Relaxed structures: P42/m La2Pd2O5(100) on R-3m Al4C3(0001)

1 cell of La2Pd2O5(100) on 4 of Al4C3(0001), with [001] along [10-10]; the film is strained by +2.8% and −0.2% in the plane and −1.1% along its normal. The learned potential PET-MAD placed the film on the substrate, for up to three pairs of terminations. DFT then relaxed up to 6 Å on each side of the interface, with the rest of the substrate held and the rest of the film rigid, and the same atoms of each slab alone.

The interface (48 Al, 36 C, 16 La, 40 O and 16 Pd atoms), relaxed in r2SCAN+rVV10:
156
Lattice="0 5.7685 0 -6.6608 0 0 0 0 64.8" pbc="T T F"
Al -3.332 1.918 6.896
Al -0.002 1.918 6.896
Al -4.997 4.802 6.896
Al -1.667 4.802 6.896
C -4.997 2.879 7.133
C -1.667 2.879 7.133
C -3.332 5.763 7.133
C -0.002 5.763 7.133
Al -4.994 2.881 9.074
Al -1.663 2.881 9.074
Al -6.659 5.765 9.074
Al -3.329 5.765 9.074
C -3.33 1.919 10.081
C 0 1.919 10.081
C -4.996 4.804 10.081
C -1.665 4.804 10.081
Al -4.994 0.957 11.062
Al -1.664 0.957 11.062
Al -6.66 3.841 11.062
Al -3.329 3.841 11.062
C -4.996 0.961 12.972
C -1.665 0.961 12.972
C -3.33 3.846 12.972
C 0 3.846 12.972
Al -3.33 1.923 13.309
Al 0 1.923 13.309
Al -4.996 4.807 13.309
Al -1.665 4.807 13.309
Al -4.996 0.961 15.127
Al -1.665 0.961 15.127
Al -3.33 3.846 15.127
Al 0 3.846 15.127
C -3.33 1.923 15.465
C 0 1.923 15.465
C -4.996 4.807 15.465
C -1.665 4.807 15.465
Al -3.33 1.923 17.377
Al 0 1.923 17.377
Al -4.996 4.807 17.377
Al -1.665 4.807 17.377
C -4.996 0.961 18.368
C -1.665 0.961 18.368
C -3.33 3.846 18.368
C 0 3.846 18.368
Al -3.33 0 19.359
Al 0 0 19.359
Al -4.996 2.884 19.359
Al -1.665 2.884 19.359
C -3.33 0 21.271
C 0 0 21.271
C -4.996 2.884 21.271
C -1.665 2.884 21.271
Al -4.996 0.961 21.608
Al -1.665 0.961 21.608
Al -3.33 3.846 21.608
Al 0 3.846 21.608
Al -3.33 0 23.427
Al 0 0 23.427
Al -4.996 2.884 23.427
Al -1.665 2.884 23.427
C -4.996 0.961 23.764
C -1.665 0.961 23.764
C -3.33 3.846 23.764
C 0 3.846 23.764
Al -5.001 0.973 25.669
Al -1.659 0.96 25.678
Al -0.015 3.829 25.678
Al -3.321 3.873 25.681
C -5.004 2.883 26.645
C -3.326 0.013 26.665
C -0.011 0.007 26.661
C -1.658 2.897 26.689
Al -3.348 1.943 27.621
Al -5.045 4.816 27.647
Al -6.631 1.889 27.694
Al -1.633 4.843 27.709
C -3.342 1.935 29.549
C -5.032 4.82 29.549
C -6.641 1.931 29.633
Al -3.402 0.023 29.712
Al -1.664 2.854 29.7
C -1.707 4.811 29.672
Al -4.985 2.926 29.805
Al -6.643 0.005 30.15
O -0.079 5.745 31.95
La -2.008 4.649 32.515
O -3.901 0.216 33.089
O -4.006 3.098 33.053
La -5.903 1.507 33.368
Pd -2.687 1.715 33.775
O -1.318 3.127 34.311
O -1.344 0.332 34.428
Pd -4.621 4.526 34.363
O -5.333 0.303 35.565
O -5.346 3.053 35.601
Pd -2.061 4.586 35.629
Pd -3.987 1.686 36.242
La -0.744 1.716 36.545
O -2.731 0.197 36.962
O -2.731 3.181 36.95
La -4.934 4.584 37.565
O -0.019 0.265 38.276
O -0.017 3.149 38.281
La -1.765 4.593 38.994
O -3.964 0.202 39.61
O -3.967 3.184 39.606
La -5.939 1.696 40.01
Pd -2.711 1.702 40.316
O -1.358 0.322 40.964
O -1.374 3.108 40.957
Pd -4.617 4.581 40.952
O -5.322 0.297 42.203
O -5.336 3.086 42.196
Pd -2.075 4.593 42.209
Pd -3.985 1.705 42.839
La -0.758 1.714 43.154
O -2.729 0.227 43.55
O -2.731 3.203 43.549
La -4.934 4.584 44.169
O -0.019 0.265 44.879
O -0.017 3.149 44.884
La -1.765 4.593 45.597
O -3.964 0.202 46.213
O -3.967 3.184 46.209
La -5.939 1.696 46.613
Pd -2.711 1.702 46.919
O -1.358 0.322 47.567
O -1.374 3.108 47.56
Pd -4.617 4.581 47.555
O -5.322 0.297 48.806
O -5.336 3.086 48.799
Pd -2.075 4.593 48.812
Pd -3.985 1.705 49.442
La -0.758 1.714 49.757
O -2.729 0.227 50.153
O -2.731 3.203 50.152
La -4.934 4.584 50.772
O -0.019 0.265 51.482
O -0.017 3.149 51.487
La -1.765 4.593 52.2
O -3.955 0.239 52.811
O -3.957 3.213 52.789
La -5.957 1.694 53.216
Pd -2.696 1.734 53.509
Pd -4.634 4.593 54.117
O -1.362 0.353 54.166
O -1.365 3.129 54.206
O -5.34 3.076 55.31
O -5.367 0.254 55.445
Pd -2.082 4.659 55.415
Pd -3.999 1.67 55.97
La -0.765 1.932 56.446
O -2.715 0.301 56.717
O -2.803 3.194 56.673
La -4.779 4.423 57.226
O -6.35 3.135 57.934

The strained slab of P42/m La2Pd2O5(100) alone (16 La, 40 O and 16 Pd atoms), relaxed in r2SCAN+rVV10:
72
Lattice="0 5.7685 0 -6.6608 0 0 0 0 40.32" pbc="T T F"
O -0.356 0.313 7.113
La -1.958 4.789 7.788
O -4.006 3.136 8.313
O -3.914 0.234 8.367
La -5.932 1.494 8.624
Pd -2.708 1.764 9.053
O -1.338 3.184 9.559
Pd -4.626 4.538 9.638
O -1.366 0.353 9.718
O -5.346 0.306 10.85
O -5.357 3.069 10.879
Pd -2.081 4.605 10.908
Pd -4.001 1.697 11.521
La -0.748 1.736 11.821
O -2.743 0.212 12.248
O -2.742 3.193 12.227
La -4.947 4.601 12.844
O -0.032 0.282 13.555
O -0.03 3.166 13.56
La -1.778 4.61 14.273
O -3.977 0.22 14.889
O -3.98 3.201 14.885
La -5.952 1.713 15.289
Pd -2.724 1.719 15.594
O -1.371 0.339 16.242
O -1.387 3.125 16.235
Pd -4.629 4.598 16.231
O -5.335 0.314 17.482
O -5.349 3.103 17.474
Pd -2.088 4.61 17.488
Pd -3.998 1.722 18.118
La -0.771 1.731 18.432
O -2.742 0.244 18.828
O -2.744 3.22 18.827
La -4.947 4.601 19.447
O -0.032 0.282 20.158
O -0.03 3.166 20.163
La -1.778 4.61 20.876
O -3.977 0.22 21.492
O -3.98 3.201 21.488
La -5.952 1.713 21.892
Pd -2.724 1.719 22.197
O -1.371 0.339 22.845
O -1.387 3.125 22.838
Pd -4.629 4.598 22.834
O -5.335 0.314 24.085
O -5.349 3.103 24.077
Pd -2.088 4.61 24.091
Pd -3.998 1.722 24.721
La -0.771 1.731 25.035
O -2.742 0.244 25.431
O -2.744 3.22 25.43
La -4.947 4.601 26.05
O -0.032 0.282 26.761
O -0.03 3.166 26.766
La -1.778 4.61 27.479
O -3.968 0.256 28.089
O -3.97 3.23 28.067
La -5.97 1.711 28.495
Pd -2.708 1.752 28.787
O -1.374 0.37 29.445
Pd -4.646 4.61 29.395
O -1.378 3.146 29.485
O -5.353 3.094 30.589
O -5.38 0.271 30.724
Pd -2.095 4.676 30.694
Pd -4.012 1.687 31.249
La -0.778 1.949 31.725
O -2.728 0.318 31.996
O -2.816 3.211 31.951
La -4.791 4.44 32.505
O -6.363 3.152 33.213
